Relaxed surfaces of GeIn3O6 (Ia-3)

Miller indices refer to the conventional cell with roughly a = 9.9 Å. A slab's termination, or an adsorbate's site, needn't be the most stable one. Unless it was free, the lattice is the bulk crystal's, which may come from another functional.

A (110) slab (8 Ge, 24 In and 48 O atoms), relaxed in r2SCAN+rVV10 with the first 34 atoms held:
80
Lattice="8.6427 0 0 -2.8809 8.1484 0 0 0 27.2933" pbc="T T F"
Ge 4.321 0 11.016
O -0.449 2.367 11.014
Ge -1.44 4.074 11.016
O 6.211 5.781 11.018
O 6.261 0.181 11.333
In 1.64 1.896 11.26
O 3.848 1.891 11.332
O 6.211 3.219 12.494
O -0.449 4.926 12.495
In -1.241 6.989 12.536
O 3.848 5.439 12.749
In 7.401 1.3 12.78
In 1.64 5.374 12.78
O 0.965 7.479 12.811
In 4.122 3.197 13.024
O 0.965 0.817 13.067
O 1.913 3.256 13.065
O 6.261 6.296 14.228
O 3.846 8.001 14.227
In 7.003 4.215 14.3
O 3.381 1.672 14.542
Ge 1.44 2.037 14.544
O -0.5 2.403 14.546
Ge 4.321 6.111 14.544
In 1.64 8.008 14.788
O 4.797 4.222 14.862
O 2.381 5.927 14.86
O 0.968 0.818 16.024
O 1.916 3.257 16.022
In 7.401 0.878 16.064
In 4.122 2.774 16.308
O -0.965 4.744 16.277
In -1.64 6.848 16.308
O 4.794 6.783 16.339
In 3.881 0.281 7.001
O 0.964 3.922 7.209
O 3.281 2.464 7.357
O 6.251 5.552 7.65
Ge 4.515 6.171 7.612
O 1.659 0.526 7.706
Ge 1.459 2.277 7.794
In -1.09 3.994 7.836
O -0.521 2.02 7.95
O 0.446 6.608 8
In 1.587 5.176 8.893
In -1.378 6.968 8.978
O 3.75 5.021 9.067
O 4.993 7.406 9.099
In 4.119 2.825 9.219
O 4.787 0.649 9.277
In 6.933 1.166 9.42
O 1.919 2.952 9.517
O 6.137 3.229 9.656
O -0.411 4.811 9.725
O -0.518 7.99 10.718
O 1.922 6.279 10.77
In 4.177 6.296 10.778
O 0.415 7.288 16.43
O 5.312 0.908 16.509
In 1.268 5.301 16.663
O 7.708 2.236 17.624
O 5.34 3.893 17.625
In 1.264 2.291 17.861
O 2.449 6.613 17.93
O 3.324 1.702 17.996
Ge 4.352 0.03 18.124
Ge -1.429 4.098 18.067
O -1.93 5.935 18.337
O 0.466 4.291 18.398
In 4.42 5.954 18.406
O 0.411 7.356 19.344
O 5.372 0.958 19.382
In 4.638 2.914 19.456
In 7.425 1.352 19.64
O 3.386 4.499 19.56
O 0.9 1.416 19.707
O 6.763 3.411 19.771
O 4.978 7.438 19.817
In -1.567 7.503 19.774
In 1.348 5.308 20.324

A (111) slab (16 Ge, 48 In and 96 O atoms), relaxed in r2SCAN+rVV10 with the first 68 atoms held:
160
Lattice="14.1135 0 0 7.0567 12.2226 0 0 0 24.9655" pbc="T T F"
O 12.318 3.404 10.567
O 13.798 5.965 10.569
O 16.162 8.967 10.569
O 19.12 8.966 10.567
O 12.38 9.514 10.569
O 10.903 12.075 10.567
In 8.577 1.159 10.843
In 3.772 4.215 10.843
In 8.821 6.848 10.843
In 15.878 6.848 10.843
In 12.105 7.271 10.843
In 14.357 10.326 10.843
Ge 7.057 4.074 11.042
Ge 14.113 4.074 11.042
Ge 10.585 10.186 11.042
Ge 17.642 10.186 11.042
In 2.008 0.878 11.241
In 5.293 1.3 11.241
In 12.349 1.3 11.241
In 10.341 3.933 11.241
In 5.537 6.989 11.241
In 6.813 10.045 11.241
O 14.429 2.184 11.515
O 15.909 4.744 11.518
O 10.268 8.296 11.518
O 8.79 10.857 11.515
O 16.164 11.405 11.518
O 19.121 11.404 11.515
O 10.269 1.853 11.983
O 3.527 2.403 11.983
O 7.058 2.367 12.034
O 5.577 4.926 12.034
O 8.534 4.929 12.034
O 7.374 7.967 11.983
O 12.636 7.293 12.932
O 15.593 7.296 12.932
O 14.112 9.856 12.932
O 13.796 4.256 12.982
O 17.644 9.82 12.982
O 10.901 10.37 12.982
O 5.006 0.817 13.447
O 10.903 3.927 13.447
O 5.262 7.479 13.447
O 2.049 0.818 13.45
O 12.38 1.365 13.45
O 6.741 10.039 13.45
In 14.357 2.178 13.724
In 15.634 5.234 13.724
In 10.829 8.289 13.724
In 8.821 10.922 13.724
In 15.878 10.922 13.724
In 19.162 11.345 13.724
Ge 3.528 2.037 13.923
Ge 10.585 2.037 13.923
Ge 7.057 8.148 13.923
Ge 14.113 8.148 13.923
In 6.813 1.896 14.122
In 9.065 4.952 14.122
In 5.293 5.374 14.122
In 12.349 5.374 14.122
In 17.398 8.008 14.122
In 12.593 11.063 14.122
O 10.268 0.148 14.399
O 8.79 2.709 14.396
O 2.051 3.257 14.399
O 5.008 3.256 14.396
O 7.372 6.258 14.396
O 8.852 8.818 14.399
O 14.176 1.706 7.246
O 8.503 11.316 7.246
O 19.662 11.424 7.246
Ge 6.957 0.132 7.374
O 3.587 1.749 7.448
O 10.806 2.232 7.448
Ge 10.521 5.959 7.374
Ge 3.693 6.132 7.374
O 6.778 8.242 7.448
O 6.79 2.045 7.51
O 8.948 4.858 7.51
O 5.432 5.32 7.51
O 12.056 4.886 7.694
O 17.967 7.997 7.694
O 12.317 11.562 7.694
In 8.82 2.784 7.981
In 5.058 3.192 7.981
In 7.292 6.247 7.981
Ge 0 0 8.062
In 10.924 0.218 8.125
In 1.784 2.653 8.125
In 8.463 9.351 8.125
In 12.617 2.897 8.261
In 19.41 9.479 8.261
In 10.313 12.07 8.261
In 13.733 5.967 8.424
In 16.193 8.91 8.424
In 12.414 9.569 8.424
O 15.544 6.908 8.622
O 12.324 7.529 8.622
O 14.472 10.007 8.622
O 9.007 0.786 8.794
O 3.234 4.029 8.794
O 8.929 7.407 8.794
O 14.415 3.889 9.12
O 10.274 10.017 9.12
O 17.651 10.54 9.12
O 1.483 0.794 9.226
O 12.685 0.887 9.226
O 7.003 10.541 9.226
O 5.637 3.2 10.06
O 8.523 3.282 10.06
O 7.01 5.74 10.06
O 6.768 0.098 10.496
O 10.644 5.812 10.496
O 3.758 6.312 10.496
O 17.412 5.911 14.469
O 10.526 6.41 14.469
O 14.402 12.124 14.469
O 14.161 6.482 14.906
O 12.647 8.941 14.906
O 15.533 9.022 14.906
O 14.168 1.681 15.739
O 8.486 11.335 15.739
O 19.687 11.429 15.739
O 3.519 1.683 15.846
O 10.897 2.206 15.846
O 6.755 8.334 15.846
O 12.241 4.815 16.172
O 17.936 8.194 16.172
O 12.163 11.436 16.172
O 6.698 2.215 16.344
O 8.846 4.693 16.344
O 5.626 5.314 16.344
In 8.756 2.654 16.541
In 4.977 3.313 16.541
In 7.437 6.256 16.541
In 10.857 0.153 16.705
In 1.761 2.744 16.705
In 8.553 9.326 16.705
In 12.708 2.871 16.84
In 19.387 9.57 16.84
In 10.246 12.004 16.84
Ge 0 0 16.904
In 13.878 5.976 16.984
In 16.112 9.031 16.984
In 12.35 9.438 16.984
O 8.853 0.661 17.272
O 3.203 4.225 17.272
O 9.115 7.336 17.272
O 14.393 3.981 17.517
O 15.738 6.903 17.456
O 12.223 7.365 17.456
O 10.365 9.99 17.517
O 14.38 10.178 17.456
O 17.583 10.474 17.517
Ge 17.478 6.091 17.591
Ge 10.649 6.264 17.591
Ge 14.214 12.091 17.591
O 1.508 0.799 17.72
O 12.667 0.907 17.72
O 6.995 10.517 17.72

A (100) slab (12 Ge, 36 In and 72 O atoms), relaxed in r2SCAN+rVV10 with the first 48 atoms held:
120
Lattice="9.9797 0 0 0 9.9797 0 0 0 29.3096" pbc="T T F"
In 0 2.495 11.815
In 4.99 7.485 11.815
In 2.495 0.345 12.16
In 7.485 4.645 12.16
In 2.495 5.335 12.16
In 7.485 9.635 12.16
In 4.99 2.495 12.505
In 0 7.485 12.505
O 6.663 1.227 13.384
O 1.224 1.673 13.387
O 8.755 3.317 13.387
O 3.317 3.763 13.384
O 8.306 6.217 13.384
O 3.766 6.663 13.387
O 6.214 8.306 13.387
O 1.673 8.753 13.384
O 3.763 1.224 13.833
O 6.217 3.766 13.833
O 1.227 6.214 13.833
O 8.753 8.755 13.833
In 0.345 0 14.655
In 5.335 0 14.655
Ge 2.495 2.495 14.655
Ge 7.485 2.495 14.655
In 4.645 4.99 14.655
In 9.635 4.99 14.655
Ge 2.495 7.485 14.655
Ge 7.485 7.485 14.655
O 8.753 1.224 15.476
O 1.227 3.766 15.476
O 6.217 6.214 15.476
O 3.763 8.755 15.476
O 1.673 1.227 15.925
O 6.214 1.673 15.923
O 3.766 3.317 15.923
O 8.306 3.763 15.925
O 3.317 6.217 15.925
O 8.755 6.663 15.923
O 1.224 8.306 15.923
O 6.663 8.753 15.925
In 0 2.495 16.805
In 4.99 7.485 16.805
In 7.485 0.345 17.15
In 2.495 4.645 17.15
In 7.485 5.335 17.15
In 2.495 9.635 17.15
In 4.99 2.495 17.495
In 0 7.485 17.495
In 7.336 0.363 7.277
In 7.634 5.353 7.277
In 5.175 2.379 7.411
In 9.795 7.369 7.411
O 3.446 1.128 8.449
O 6.803 3.687 8.425
O 1.544 6.118 8.449
O 8.167 8.677 8.425
O 8.65 1.58 8.496
O 6.32 6.569 8.496
O 3.993 3.731 8.649
O 0.996 8.721 8.649
O 6.127 1.249 9.111
O 8.842 6.239 9.111
Ge 2.926 2.528 9.413
Ge 2.064 7.518 9.413
O 1.277 3.014 9.454
O 3.713 8.004 9.454
In 5.431 4.975 9.604
In 9.539 9.965 9.604
Ge 7.491 2.426 9.712
In 0.351 4.866 9.712
Ge 7.478 7.416 9.712
In 4.639 9.856 9.712
O 8.649 3.686 10.451
O 6.321 8.676 10.451
O 0.831 0.662 11.041
O 8.203 1.242 11.041
O 3.481 2.041 11.043
O 6.194 3.312 10.998
O 4.159 5.651 11.041
O 6.767 6.232 11.041
O 1.509 7.031 11.043
O 8.776 8.302 10.998
O 0.673 4.512 11.785
O 4.316 9.502 11.785
O 4.316 0.478 17.525
O 0.673 5.468 17.525
O 8.776 1.678 18.311
O 1.509 2.949 18.267
O 6.767 3.748 18.269
O 4.159 4.328 18.269
O 6.194 6.668 18.311
O 3.481 7.938 18.267
O 8.203 8.738 18.269
O 0.831 9.318 18.269
O 6.321 1.303 18.859
O 8.649 6.293 18.859
In 4.639 0.124 19.597
Ge 7.478 2.564 19.598
In 0.351 5.113 19.597
Ge 7.491 7.554 19.598
In 9.539 0.015 19.706
In 5.431 5.005 19.706
O 3.713 1.976 19.856
Ge 2.064 2.462 19.896
O 1.277 6.966 19.856
Ge 2.926 7.452 19.896
O 8.842 3.741 20.198
O 6.127 8.731 20.198
O 0.996 1.259 20.66
O 3.993 6.249 20.66
O 6.32 3.41 20.814
O 8.65 8.4 20.814
O 8.167 1.302 20.885
O 1.544 3.862 20.86
O 6.803 6.292 20.885
O 3.446 8.852 20.86
In 9.795 2.611 21.899
In 5.175 7.601 21.899
In 7.634 4.627 22.032
In 7.336 9.617 22.032

A (211) slab (12 Ge, 36 In and 72 O atoms), relaxed in r2SCAN+rVV10 with the first 47 atoms held:
120
Lattice="8.6427 0 0 0 14.1135 0 0 0 26.4218" pbc="T T F"
O 0.965 0.317 11.097
O 5.262 3.846 11.063
In 7.401 13.87 11.103
Ge 7.202 3.528 11.244
Ge 7.202 10.585 11.244
O 0.5 3.211 11.426
O 4.797 6.739 11.392
In 7.003 7.301 11.385
O 7.678 5.324 11.914
O 3.846 1.478 12.062
O 8.194 9.106 12.096
O 8.194 12.063 12.099
In 1.64 12.593 12.122
O 3.848 12.634 12.063
In 1.241 5.049 12.404
In 1.64 1.764 12.544
In 1.64 8.821 12.544
O 3.848 8.852 12.609
O 6.261 0.002 12.916
O 6.211 10.583 12.951
O 6.729 3.213 13.135
In 4.521 3.284 13.14
O 2.381 6.741 13.097
Ge 4.321 0 13.281
Ge 4.321 7.057 13.281
In 4.122 10.829 13.422
O 1.913 10.901 13.428
O 6.261 7.372 13.466
O 2.432 3.53 13.611
O 2.381 14.112 13.647
O 4.794 5.262 13.953
In 7.003 5.293 14.018
In 7.003 12.349 14.018
In 7.401 9.065 14.159
In 7.003 1.52 14.441
O 4.794 1.479 14.5
O 0.449 2.051 14.463
O 0.449 5.008 14.466
O 4.797 12.636 14.501
O 0.965 8.79 14.649
O 8.143 10.903 15.137
In 1.64 6.813 15.178
O 3.846 7.374 15.171
Ge 1.44 3.528 15.318
Ge 1.44 10.585 15.318
In 1.241 0.244 15.459
O 7.678 13.796 15.466
In 3.398 13.999 6.652
Ge 4.56 10.705 7.197
Ge 4.565 3.59 7.303
O 6.406 10.338 7.424
O 1.625 13.208 7.772
O 4.945 12.458 7.885
O 0.952 8.611 8.035
O 5.512 2.102 8.09
O 0.953 5.661 8.092
O 5.439 5.01 8.188
In 7.409 5.843 8.301
In 7.368 8.676 8.333
In 7.033 12.059 8.433
In 7.48 1.852 8.576
O 0.935 1.814 8.663
O 3.394 3.473 8.885
O 3.288 7.114 8.94
O 3.827 10.31 8.987
O 7.893 13.853 9.012
Ge 1.481 7.161 9.056
In 1.603 10.304 9.12
Ge 1.476 0.113 9.188
In 1.296 3.855 9.298
O 7.716 3.939 9.411
O 3.319 0.318 9.462
O 8.162 10.557 9.595
In 4.159 5.337 9.871
In 4.078 12.411 9.884
In 4.53 1.978 10.026
O 8.504 7.074 9.951
O 1.996 12.04 10.158
In 4.117 8.586 10.322
O 6.186 9.095 10.433
O 1.999 8.726 10.513
O 6.168 12.026 10.465
O 6.759 1.764 10.65
O 2.164 5.285 10.587
O 3.307 10.239 15.472
O 1.882 12.389 15.916
O 6.686 5.585 16.017
O 2.412 2.083 16.085
O 2.41 4.976 16.118
O 6.734 8.524 16.052
In 4.469 5.606 16.323
In 4.079 12.043 16.545
O 6.757 1.791 16.623
In 4.505 1.735 16.669
O 0.349 3.527 16.81
O 0.324 6.916 16.82
In 4.43 8.71 16.798
O 5.311 13.73 16.986
O 4.912 3.739 17.079
O 1 10.29 17.153
In 7.328 10.304 17.241
O 5.278 10.535 17.339
In 6.954 3.844 17.356
Ge 7.132 7.009 17.365
Ge 7.179 14.104 17.404
O 0.525 0.41 17.575
O 2.785 7.63 17.586
O 5.361 7.009 17.704
O 7.752 12.321 17.829
In 1.078 5.25 18.019
In 1.182 12.416 18.03
In 1.65 2.141 18.217
In 1.104 8.472 18.222
O 3.526 1.297 18.491
O 7.61 5.528 18.467
O 7.689 8.503 18.47
O 3.186 12.421 18.505
O 6.646 0.431 19.067
In 4.685 13.832 19.115
O 1.715 3.843 19.283
